Relaxed structures: P63/mmc Ti2AlN(0001) on P-6m2 WC(10-11)

6 cells of Ti2AlN(0001) on 4 of WC(10-11), with [11-20] along [1-210]; the film is strained by −2.0% and −2.4% in the plane and +1.4% along its normal. The learned potential PET-MAD placed the film on the substrate, for up to three pairs of terminations. DFT then relaxed up to 6 Å on each side of the interface, with the rest of the substrate held and the rest of the film rigid, and the same atoms of each slab alone.

The interface (12 Al, 28 C, 12 N, 24 Ti and 28 W atoms), relaxed in r2SCAN+rVV10:
104
Lattice="2.9049 0 0 0 15.1547 0 0 0 38.4" pbc="T T F"
C 2.902 2.945 6.595
C 1.45 6.734 6.595
C 2.902 10.522 6.595
C 1.45 14.311 6.595
W 1.454 1.397 6.881
W 0.002 5.185 6.881
W 1.454 8.974 6.881
W 0.002 12.763 6.881
C 2.904 0.858 8.438
C 1.452 4.646 8.438
C 2.904 8.435 8.438
C 1.452 12.224 8.438
W 2.904 3.023 8.73
W 1.452 6.812 8.73
W 2.904 10.601 8.73
W 1.452 14.389 8.73
C 1.451 2.513 10.333
C 2.904 6.301 10.333
C 1.451 10.09 10.333
C 2.904 13.879 10.333
W 0 0.901 10.637
W 1.453 4.69 10.637
W 0 8.479 10.637
W 1.453 12.268 10.637
C 1.453 0.393 12.216
C 0 4.182 12.216
C 1.453 7.971 12.216
C 0 11.759 12.216
W 1.453 2.566 12.53
W 0 6.355 12.53
W 1.453 10.143 12.53
W 0 13.932 12.53
C 0.011 2.063 14.098
C 1.458 5.849 14.11
C 2.894 9.64 14.098
C 1.447 13.427 14.11
W 1.462 0.444 14.4
W 0.013 4.239 14.408
W 1.444 8.021 14.4
W 2.892 11.816 14.408
C 2.899 7.506 15.949
C 0.007 15.083 15.949
C 1.493 3.744 15.972
C 1.413 11.321 15.972
W 0.062 2.119 16.288
W 1.471 5.897 16.328
W 2.844 9.697 16.288
W 1.435 13.475 16.329
C 1.543 1.62 17.904
C 1.364 9.197 17.904
W 0.058 0.025 18.074
W 1.6 3.751 18.133
C 0.067 5.411 18.07
W 2.849 7.602 18.074
W 1.308 11.328 18.133
C 2.839 12.988 18.071
Ti 2.012 1.482 20.17
Ti 0.899 9.059 20.171
Ti 2.098 6.434 20.314
Ti 0.814 14.011 20.313
Ti 0.5 4.001 20.436
Ti 2.41 11.578 20.437
N 0.601 2.28 21.473
N 0.71 7.342 21.493
N 2.31 9.857 21.473
N 2.201 14.92 21.492
N 2.04 4.809 21.635
N 0.871 12.386 21.635
Ti 0.712 0.599 22.657
Ti 2.08 3.095 22.721
Ti 0.649 5.677 22.74
Ti 2.199 8.177 22.657
Ti 0.832 10.673 22.721
Ti 2.263 13.254 22.739
Al 2.182 1.445 24.969
Al 0.729 3.971 24.969
Al 2.182 6.497 24.969
Al 0.729 9.023 24.969
Al 2.182 11.548 24.969
Al 0.729 14.074 24.969
Ti 0.731 0.602 27.193
Ti 2.184 3.127 27.193
Ti 0.731 5.653 27.193
Ti 2.184 8.179 27.193
Ti 0.731 10.705 27.193
Ti 2.184 13.231 27.193
N 0.732 2.285 28.379
N 2.184 4.811 28.379
N 0.732 7.337 28.379
N 2.184 9.863 28.379
N 0.732 12.389 28.379
N 2.184 14.914 28.379
Ti 2.186 1.442 29.566
Ti 0.733 3.968 29.566
Ti 2.186 6.494 29.566
Ti 0.733 9.02 29.566
Ti 2.186 11.546 29.566
Ti 0.733 14.071 29.566
Al 0.739 0.603 31.81
Al 2.192 3.128 31.81
Al 0.739 5.654 31.81
Al 2.192 8.18 31.81
Al 0.739 10.706 31.81
Al 2.192 13.231 31.81

The strained slab of P63/mmc Ti2AlN(0001) alone (12 Al, 12 N and 24 Ti atoms), relaxed in r2SCAN+rVV10:
48
Lattice="2.9049 0 0 0 15.1547 0 0 0 25.6" pbc="T T F"
Ti 2.188 1.336 7.079
Ti 0.736 3.862 7.079
Ti 2.188 6.388 7.079
Ti 0.736 8.914 7.079
Ti 2.188 11.439 7.079
Ti 0.736 13.965 7.078
N 0.736 2.184 8.241
N 2.188 4.709 8.241
N 0.736 7.235 8.241
N 2.188 9.761 8.241
N 0.736 12.287 8.241
N 2.188 14.813 8.241
Ti 0.736 0.503 9.423
Ti 2.188 3.029 9.423
Ti 0.736 5.555 9.423
Ti 2.188 8.08 9.423
Ti 0.736 10.606 9.423
Ti 2.188 13.132 9.423
Al 2.187 1.344 11.681
Al 0.735 3.87 11.681
Al 2.187 6.396 11.681
Al 0.735 8.921 11.681
Al 2.187 11.447 11.681
Al 0.735 13.973 11.681
Ti 0.737 0.501 13.906
Ti 2.189 3.026 13.906
Ti 0.737 5.552 13.906
Ti 2.189 8.078 13.906
Ti 0.737 10.604 13.906
Ti 2.189 13.13 13.906
N 0.738 2.184 15.092
N 2.19 4.71 15.092
N 0.738 7.236 15.092
N 2.19 9.762 15.092
N 0.738 12.288 15.092
N 2.19 14.813 15.092
Ti 2.191 1.341 16.279
Ti 0.739 3.867 16.279
Ti 2.191 6.393 16.279
Ti 0.739 8.919 16.279
Ti 2.191 11.444 16.279
Ti 0.739 13.97 16.279
Al 0.745 0.501 18.523
Al 2.197 3.027 18.523
Al 0.745 5.553 18.523
Al 2.197 8.079 18.523
Al 0.745 10.605 18.523
Al 2.197 13.13 18.523
